Relaxed structures: I4/mcm Ba3TiS5(001) on Pm-3m SrTiO3(100)

1 cell of Ba3TiS5(001) on 5 of SrTiO3(100), with [010] along [012]; the film is strained by +3.5% and +3.5% in the plane and −3.1% along its normal. The learned potential PET-MAD placed the film on the substrate, for up to three pairs of terminations. DFT then relaxed up to 6 Å on each side of the interface, with the rest of the substrate held and the rest of the film rigid, and the same atoms of each slab alone.

The interface (18 Ba, 75 O, 30 S, 25 Sr and 31 Ti atoms), relaxed in r2SCAN+rVV10:
179
Lattice="3.902 7.804 0 -7.804 3.902 0 0 0 53.76" pbc="T T F"
O -1.954 1.948 7.245
O -5.856 5.85 7.245
O -1.954 5.85 7.245
O 1.948 5.85 7.245
O -1.954 9.752 7.245
Sr -7.8 3.904 7.454
Sr -3.898 3.904 7.454
Sr 0.004 3.904 7.454
Sr -3.898 7.806 7.454
Sr 0.004 7.806 7.454
Ti -1.95 1.952 9.146
Ti -5.852 5.854 9.146
Ti -1.95 5.854 9.146
Ti 1.952 5.854 9.146
Ti -1.95 9.756 9.146
O -0.001 1.949 9.191
O -5.854 3.9 9.19
O -1.952 3.9 9.19
O 1.95 3.9 9.19
O -3.903 5.851 9.191
O -0.001 5.851 9.191
O -1.952 7.802 9.19
O 1.95 7.802 9.19
O -3.903 9.753 9.191
O -0.001 9.753 9.191
O -1.952 1.949 11.157
Sr -7.802 3.903 11.199
Sr -3.9 3.903 11.199
Sr 0.002 3.903 11.199
O -5.854 5.851 11.157
O -1.952 5.851 11.157
O 1.95 5.851 11.157
Sr -3.9 7.805 11.199
Sr 0.002 7.805 11.199
O -1.952 9.753 11.157
O -3.902 1.951 13.092
Ti -1.951 1.951 13.092
O 0 1.951 13.092
O -5.853 3.902 13.092
O -1.951 3.902 13.092
O 1.951 3.902 13.092
Ti -5.853 5.853 13.092
O -3.902 5.853 13.092
Ti -1.951 5.853 13.092
O 0 5.853 13.092
Ti 1.951 5.853 13.092
O -1.951 7.804 13.092
O 1.951 7.804 13.092
O -3.902 9.755 13.092
Ti -1.951 9.755 13.092
Sr 0 0 15.043
O -1.951 1.951 15.043
Sr -3.902 3.902 15.043
Sr 0 3.902 15.043
O -5.853 5.853 15.043
O -1.951 5.853 15.043
O 1.951 5.853 15.043
Sr -3.902 7.804 15.043
Sr 0 7.804 15.043
O -1.951 9.755 15.043
O -3.902 1.951 16.994
Ti -1.951 1.951 16.994
O 0 1.951 16.994
O -5.853 3.902 16.994
O -1.951 3.902 16.994
O 1.951 3.902 16.994
Ti -5.853 5.853 16.994
O -3.902 5.853 16.994
Ti -1.951 5.853 16.994
O 0 5.853 16.994
Ti 1.951 5.853 16.994
O -1.951 7.804 16.994
O 1.951 7.804 16.994
O -3.902 9.755 16.994
Ti -1.951 9.755 16.994
Sr 0 0 18.945
O -1.951 1.951 18.945
Sr -3.902 3.902 18.945
Sr 0 3.902 18.945
O -5.853 5.853 18.945
O -1.951 5.853 18.945
O 1.951 5.853 18.945
Sr -3.902 7.804 18.945
Sr 0 7.804 18.945
O -1.951 9.755 18.945
O 0.007 1.957 20.843
Ti -1.932 1.947 20.858
O -3.888 1.958 20.945
O -5.852 3.923 20.906
O -1.958 3.897 20.896
O 1.94 3.917 20.895
Ti -5.845 5.846 20.851
O -0.012 5.848 20.922
Ti 1.976 5.85 20.872
O -3.914 5.863 20.882
Ti -1.94 5.856 20.864
O -1.951 7.793 20.88
O 1.935 7.806 20.883
O -3.925 9.764 20.863
Ti -1.938 9.747 20.959
O -1.802 1.919 22.839
O -2.014 5.853 22.84
O -2.046 9.742 22.813
Sr -3.925 3.903 22.901
Sr 0.036 3.907 22.9
O -5.89 5.911 22.853
O 1.986 5.878 22.886
Sr -3.862 7.849 22.926
Sr -0.009 7.807 22.915
Sr -3.871 11.641 22.917
O -3.875 1.96 24.547
Ti -1.932 1.978 24.647
O -5.908 3.937 24.721
O -1.975 3.903 24.711
Ti -5.829 5.833 24.671
Ti -1.891 5.81 24.667
O -0.043 5.863 24.685
O 1.952 3.928 24.849
O -3.943 5.884 24.837
Ti 1.938 5.86 24.75
O -2.011 7.786 24.767
O -0.008 1.962 24.925
O 1.95 7.845 24.866
O -3.977 9.785 24.935
Ti -1.788 9.731 24.958
Ba -3.899 7.726 26.839
Ba 0.007 0.116 26.88
S -1.653 9.796 27.2
S 1.844 5.791 27.969
S -5.661 5.64 28.296
S -2 5.913 28.514
S -2.234 1.505 28.747
Ti -3.853 5.487 29.684
Ti 1.974 7.321 29.67
Ba 0.009 3.661 29.899
Ba -1.576 9.081 30.134
S -3.905 11.385 30.848
S -3.43 3.776 31.136
S -4.224 7.217 31.082
S 0.416 6.792 31.24
S 0.087 3.437 33.148
S -1.866 9.288 33.146
Ba -2.5 1.451 33.151
Ba -5.731 4.753 33.151
Ba 2.67 5.422 33.151
Ba -1.9 6.021 33.151
S -0.158 0.105 35.177
S -3.248 3.68 35.178
S 0.329 6.769 35.18
S -4.381 7.097 35.178
Ba 0.085 3.439 36.511
Ti -3.816 5.388 36.51
Ti 2.037 7.338 36.51
Ba -1.866 9.289 36.507
S -2.439 1.239 37.842
S -5.525 4.823 37.84
S 2.611 5.632 37.84
S -2.11 5.955 37.844
Ba 0.051 0.168 39.869
S 0.085 3.435 39.863
Ba -3.183 3.471 39.868
Ba 0.122 6.704 39.868
Ba -4.451 7.304 39.868
S -1.864 9.29 39.866
S -5.492 4.786 41.807
S 1.472 8.971 41.835
S 2.792 5.641 41.95
S -2.213 6.097 41.953
Ba 0.012 3.438 42.995
Ba -1.657 9.187 43.182
Ti -3.918 5.397 43.273
Ti 2.094 7.333 43.267
S -3.222 3.586 44.388
S 0.397 6.502 44.451
S -0.158 0.232 44.669
S -5.004 6.799 44.728
Ba -4.999 9.433 46.257
Ba -5.342 4.146 46.438
S -2.13 9.163 46.49

The strained slab of I4/mcm Ba3TiS5(001) alone (18 Ba, 30 S and 6 Ti atoms), relaxed in r2SCAN+rVV10:
54
Lattice="3.902 7.804 0 -7.804 3.902 0 0 0 33.6" pbc="T T F"
Ba -3.814 7.437 6.883
S -1.993 9.618 6.892
Ba -7.73 3.984 7.106
S -5.655 5.568 8.588
S 2.378 5.605 8.55
S -2.169 1.422 8.868
S -2.007 6.038 8.873
Ti -3.857 5.512 10.01
Ti 2.059 7.337 9.998
Ba -1.638 9.197 10.124
Ba 0.053 3.604 10.258
S -3.406 3.743 11.341
S -3.925 11.615 11.27
S 0.397 6.861 11.456
S -4.296 7.165 11.45
Ba -2.487 1.499 13.411
S 0.1 3.485 13.409
Ba -5.718 4.801 13.411
Ba 2.683 5.469 13.411
Ba -1.887 6.069 13.412
S -1.853 9.336 13.406
S -0.144 0.153 15.437
S -3.235 3.727 15.439
S 0.342 6.817 15.44
S -4.367 7.145 15.438
Ba 0.098 3.486 16.771
Ti -3.802 5.436 16.77
Ti 2.05 7.386 16.77
Ba -1.852 9.337 16.768
S -2.425 1.287 18.102
S -5.512 4.871 18.1
S 2.624 5.68 18.101
S -2.097 6.003 18.104
Ba 0.064 0.216 20.129
Ba -3.17 3.518 20.128
S 0.098 3.483 20.123
Ba 0.135 6.752 20.128
Ba -4.438 7.352 20.128
S -1.851 9.337 20.126
S -2.417 1.215 22.095
S -5.479 4.834 22.067
S 2.805 5.689 22.21
S -2.2 6.145 22.214
Ba 0.025 3.486 23.255
Ba -1.643 9.234 23.442
Ti -3.904 5.445 23.533
Ti 2.107 7.381 23.528
S -3.209 3.634 24.648
S 0.41 6.55 24.711
S -0.144 0.28 24.929
S -4.991 6.847 24.989
Ba -4.986 9.481 26.518
Ba -5.328 4.194 26.698
S -2.117 9.211 26.75

The interface (18 Ba, 75 O, 30 S, 25 Sr and 31 Ti atoms), relaxed in r2SCAN+rVV10:
179
Lattice="3.902 7.804 0 -7.804 3.902 0 0 0 53.76" pbc="T T F"
O -3.856 1.98 7.103
O 0.046 1.979 7.103
O -5.815 3.937 7.097
O -1.913 3.937 7.097
O -3.856 5.881 7.103
O 0.046 5.881 7.103
O -5.815 7.839 7.097
O -1.913 7.839 7.097
O 1.989 7.839 7.097
O -3.856 9.783 7.103
Ti -2.012 1.904 7.191
Ti -5.914 5.806 7.191
Ti -2.012 5.806 7.191
Ti 1.89 5.806 7.191
Ti -2.012 9.708 7.191
Sr -3.937 3.886 8.931
Sr -0.035 3.886 8.931
Sr -3.937 7.787 8.931
Sr -0.035 7.787 8.931
Sr 3.867 7.787 8.931
O -1.932 1.957 9.031
O -5.834 5.859 9.031
O -1.932 5.859 9.031
O 1.97 5.859 9.031
O -1.932 9.761 9.031
Ti -1.994 1.948 10.999
O -3.88 1.952 10.982
O 0.022 1.952 10.982
O -5.825 3.902 10.982
O -1.923 3.902 10.982
Ti -5.896 5.85 10.999
Ti -1.994 5.85 10.999
Ti 1.908 5.85 10.999
O -3.88 5.854 10.982
O 0.022 5.854 10.982
O -5.825 7.804 10.982
O -1.923 7.804 10.982
O 1.979 7.804 10.982
O -3.88 9.756 10.982
Ti -1.994 9.752 10.999
Sr 0 0 12.921
O -1.951 1.951 12.921
Sr -3.902 3.902 12.921
Sr 0 3.902 12.921
O -5.853 5.853 12.921
O -1.951 5.853 12.921
O 1.951 5.853 12.921
Sr -3.902 7.804 12.921
Sr 0 7.804 12.921
O -1.951 9.755 12.921
O -3.902 1.951 14.872
Ti -1.951 1.951 14.872
O 0 1.951 14.872
O -5.853 3.902 14.872
O -1.951 3.902 14.872
O 1.951 3.902 14.872
Ti -5.853 5.853 14.872
O -3.902 5.853 14.872
Ti -1.951 5.853 14.872
O 0 5.853 14.872
Ti 1.951 5.853 14.872
O -1.951 7.804 14.872
O 1.951 7.804 14.872
O -3.902 9.755 14.872
Ti -1.951 9.755 14.872
Sr 0 0 16.823
O -1.951 1.951 16.823
Sr -3.902 3.902 16.823
Sr 0 3.902 16.823
O -5.853 5.853 16.823
O -1.951 5.853 16.823
O 1.951 5.853 16.823
Sr -3.902 7.804 16.823
Sr 0 7.804 16.823
O -1.951 9.755 16.823
O -3.902 1.951 18.774
Ti -1.951 1.951 18.774
O 0 1.951 18.774
O -5.853 3.902 18.774
O -1.951 3.902 18.774
O 1.951 3.902 18.774
Ti -5.853 5.853 18.774
O -3.902 5.853 18.774
Ti -1.951 5.853 18.774
O 0 5.853 18.774
Ti 1.951 5.853 18.774
O -1.951 7.804 18.774
O 1.951 7.804 18.774
O -3.902 9.755 18.774
Ti -1.951 9.755 18.774
O -1.963 1.947 20.704
Sr -3.884 3.906 20.682
Sr -0.011 3.907 20.681
O -5.84 5.811 20.74
O 1.97 5.849 20.699
O -1.968 5.851 20.696
Sr -3.905 7.804 20.67
Sr 0.011 7.798 20.683
Sr 3.883 7.8 20.682
O -1.944 9.81 20.741
O 0.014 1.937 22.65
O 0.009 5.859 22.626
O -5.853 7.796 22.637
O -1.955 7.82 22.611
Ti -1.95 1.945 22.719
O -1.929 3.905 22.656
Ti -5.873 5.848 22.705
Ti 1.948 5.84 22.708
O -3.912 5.853 22.701
Ti -1.946 5.87 22.703
O 1.949 7.793 22.656
O -3.896 9.761 22.677
Ti -1.944 9.76 22.706
O -0.01 9.751 22.715
O -5.857 3.904 22.818
Sr -3.894 7.8 24.352
Sr -3.795 3.903 24.472
Sr -0.06 3.945 24.452
Sr 0.036 7.749 24.474
Sr 3.804 7.818 24.48
O -1.885 1.92 24.571
O 1.941 5.824 24.602
O -1.886 5.922 24.562
O -5.912 5.997 24.71
O -2.01 9.613 24.699
Ba -5.744 6.071 27.246
Ba -1.971 9.647 27.229
S -3.827 3.9 27.322
S 3.848 7.819 28.188
S 0.002 7.729 28.614
S -3.683 7.575 28.775
S -0.235 3.524 29.011
Ti 0.077 1.521 29.92
Ti -1.75 7.485 29.973
Ba 1.989 5.687 30.195
Ba -3.367 3.436 30.267
S -5.82 5.604 31.119
S -2 9.303 31.27
S -1.49 1.001 31.456
S -1.311 5.816 31.451
Ba -6.971 3.542 33.395
S -3.703 3.506 33.39
Ba -0.436 3.474 33.395
S 2.152 5.459 33.392
Ba -3.666 6.775 33.395
Ba 0.164 8.044 33.395
S -1.509 0.988 35.424
S -1.184 5.702 35.422
S -5.897 6.03 35.42
S -2.316 9.12 35.422
Ti 0.2 1.557 36.753
Ba -3.703 3.508 36.751
Ba 2.15 5.461 36.755
Ti -1.751 7.411 36.754
S -0.374 3.262 38.086
S -7.031 3.753 38.084
S -3.46 6.846 38.084
S -0.045 7.978 38.088
Ba -1.715 0.922 40.112
S -3.701 3.508 40.11
Ba -1.118 5.493 40.112
S 2.149 5.457 40.107
Ba -5.689 6.093 40.112
Ba -2.386 9.327 40.112
S -0.365 3.19 42.079
S -3.427 6.809 42.051
S -6.849 3.762 42.194
S -0.149 8.12 42.197
Ba 2.076 5.46 43.239
Ba -3.494 3.405 43.426
Ti 0.256 1.552 43.511
Ti -1.853 7.42 43.516
S -1.157 5.609 44.632
S -1.44 0.721 44.695
S -5.897 6.156 44.913
S -2.94 8.822 44.972
Ba -6.837 3.652 46.501
S -3.968 3.382 46.734
Ba -3.277 6.169 46.682
